Relaxed surfaces of WFe2CoP2 (Pmn21)

Miller indices refer to the conventional cell with roughly a = 3.6 Å, b = 5.8 Å, c = 6.6 Å. A slab's termination, or an adsorbate's site, needn't be the most stable one. Unless it was free, the lattice is the bulk crystal's, which may come from another functional.

A (120) slab (10 Co, 20 Fe, 20 P and 10 W atoms, net moment 11 μB), relaxed in r2SCAN:
60
Lattice="6.5687 0 0 0 9.3195 0 0 0 25.1849" pbc="T T F"
P 0.745 9.059 7.221
P 2.42 4.519 7.415
Fe 2.053 1.972 7.818
W 1.198 6.676 7.861
Fe 2.891 8.599 7.883
Fe 6.108 1.54 8.012
Co 0.392 3.941 8.035
Co 3.718 6.207 8.177
Fe 5.462 8.1 8.546
P 4.019 1.078 8.564
W 4.333 3.524 8.584
P 5.745 5.642 8.591
P 0.747 2.547 9.627
W 1.096 0.018 9.751
P 2.507 7.218 9.767
Fe 2.187 4.698 9.892
Fe 2.84 2.073 10.261
Co 0.404 6.718 10.291
Fe 6.156 4.276 10.433
Co 3.729 8.972 10.353
Fe 5.48 1.666 10.73
W 4.405 6.273 10.77
P 4.107 3.775 11.022
P 5.751 8.493 10.977
P 2.467 0.693 11.929
P 0.777 5.382 11.955
W 1.065 2.86 12.123
Fe 2.204 7.496 12.18
Co 0.421 0.241 12.48
Fe 2.854 4.904 12.478
Co 3.705 2.466 12.705
Fe 6.138 7.123 12.707
Fe 5.489 4.531 13.005
W 4.349 9.167 13.062
P 4.061 6.645 13.23
P 5.751 2.014 13.256
P 2.467 3.533 14.208
P 0.822 8.252 14.163
W 1.121 5.754 14.415
Fe 2.195 1.041 14.455
Co 0.444 3.054 14.832
Fe 2.872 7.751 14.752
Fe 6.124 0.635 14.924
Co 3.688 5.308 14.894
Fe 5.471 7.329 15.293
W 4.38 2.689 15.434
P 5.791 4.809 15.418
P 4.031 0.16 15.557
P 0.735 1.629 16.621
Fe 2.178 3.927 16.639
P 2.461 6.385 16.594
W 1.049 8.503 16.601
Co 0.434 5.82 17.008
Fe 2.823 1.167 17.173
Co 3.676 8.086 17.15
Fe 6.176 3.428 17.302
W 4.482 5.351 17.324
Fe 5.337 0.735 17.366
P 5.704 7.507 17.77
P 4.03 2.968 17.964

A (112) slab (10 Co, 20 Fe, 20 P and 10 W atoms, net moment 15.5 μB), relaxed in r2SCAN with the first 18 atoms held:
60
Lattice="6.8605 0 0 -2.9942 9.0138 0 0 0 24.9302" pbc="T T F"
P 3.31 5.412 10.709
P 0.885 7.668 10.744
Fe 1.941 3.637 10.813
P 5.009 2.034 11.944
Co -0.434 3.795 11.868
P -2.344 8.759 11.943
Fe 2.538 1.443 12.213
Fe 1.423 5.786 12.387
Fe 3.953 6.639 12.414
Co -0.532 7.702 12.507
W 2.078 8.54 12.59
W 3.816 3.93 12.699
P 1.377 3.299 12.958
P -1.049 5.555 12.994
Fe 0.008 1.523 13.062
Co 4.493 1.682 14.117
P 2.584 6.646 14.192
P 0.082 8.935 14.193
P 1.824 6.119 7.414
P 4.529 3.884 7.523
Co 3.215 7.863 7.454
Fe 3.827 1.744 7.764
Fe -0.41 5.51 7.84
Fe 1.305 0.929 8.011
Co -0.473 2.888 8.068
W 2.012 3.673 8.191
P -1.628 7.526 8.243
P 5.754 0.765 8.329
W 0.716 8.109 8.343
Fe 3.841 5.702 8.517
P 2.591 1.817 9.727
P 0.056 4.106 9.745
Co 1.497 5.875 9.653
Fe 4.462 3.528 9.945
Fe 3.26 7.895 10.046
Co 4.421 0.809 10.245
Fe -1.036 8.709 10.176
W 0.094 1.572 10.327
W -1.124 6.077 10.388
Fe -2.301 8.289 14.509
Fe -0.514 3.719 14.561
Fe 1.984 4.526 14.711
Co 4.415 5.638 14.728
W 1.929 1.837 15.004
W 0.14 6.381 14.956
P 6.314 1.294 15.16
P 3.894 3.477 15.195
Fe 1.971 8.42 15.309
Co -0.291 8.674 16.436
P -1.784 6.919 16.638
Fe 2.811 6.248 16.72
Fe 4.532 1.621 16.84
W 5.312 4.473 16.835
P 0.966 4.688 16.816
Fe 0.172 2.606 16.859
W 0.066 0.005 16.994
Co 2.763 3.53 17.028
P 2.068 1.485 17.509
Fe 0.235 6.574 17.572
P 1.726 8.232 17.6

A (110) slab (8 Co, 16 Fe, 16 P and 8 W atoms, net moment 8.5 μB), relaxed in r2SCAN:
48
Lattice="6.5687 0 0 0 6.8605 0 0 0 26.846" pbc="T T F"
Fe 6.097 5.085 7.647
Fe 2.086 5.685 7.687
P 2.421 1.166 7.965
P 3.943 4.451 8.024
Co 0.386 0.476 8.459
W 1.215 3.117 8.884
W 4.365 6.784 8.873
Co 3.724 2.565 9.208
P 5.794 1.949 9.502
P 0.73 5.495 9.503
Fe 2.85 4.884 9.977
Fe 5.457 4.287 10.248
Fe 2.193 0.595 10.431
Fe 6.193 0.004 10.828
P 2.455 2.998 11.055
P 4.16 6.183 11.24
Co 0.404 2.373 11.41
W 4.375 1.775 11.737
W 1.054 4.98 11.955
Co 3.696 4.374 12.343
P 0.799 0.572 12.618
P 5.741 3.758 12.714
Fe 2.864 6.776 12.946
Fe 5.514 6.26 13.342
Fe 2.229 2.44 13.504
Fe 6.149 1.923 13.9
P 2.457 4.941 14.132
P 4.083 1.267 14.228
Co 0.412 4.325 14.503
W 4.339 3.719 14.891
W 1.091 0.064 15.109
Co 3.688 6.326 15.436
P 0.875 2.516 15.606
P 5.739 5.701 15.791
Fe 2.909 1.834 16.018
Fe 5.477 1.244 16.415
Fe 2.172 4.412 16.598
Fe 6.135 3.815 16.869
P 4.014 3.204 17.343
P 2.51 6.75 17.344
Co 0.439 6.134 17.638
W 1.081 1.915 17.973
W 4.5 5.582 17.962
Co 3.67 1.363 18.387
P 0.659 4.248 18.822
P 5.706 0.672 18.881
Fe 5.37 3.014 19.159
Fe 2.813 3.614 19.199

A (001) slab (4 Co, 8 Fe, 8 P and 4 W atoms, net moment 4.4 μB), relaxed in r2SCAN with the first 10 atoms held:
24
Lattice="3.6418 0 0 0 5.8141 0 0 0 26.7381" pbc="T T F"
P 1.821 5.717 10.901
Fe 1.821 3.523 11.294
Co 0 5.186 12.132
P 0 3.049 12.517
W 1.821 1.312 12.799
Fe 1.821 4.135 13.939
P 0 0.097 14.185
Fe 0 2.291 14.579
Co 1.821 0.628 15.417
P 1.821 2.766 15.801
P 0 0.064 7.482
Fe 1.821 4.242 7.566
Fe 0 2.33 7.894
Co 1.821 0.609 8.856
P 1.821 2.71 9.262
W 0 4.503 9.486
Fe 0 1.644 10.64
W 0 4.486 16.086
Fe 0 1.728 17.274
P 1.821 5.692 17.467
Fe 1.821 3.499 17.885
Co 0 5.261 18.615
W 1.821 1.4 19.214
P 0 3.18 19.304
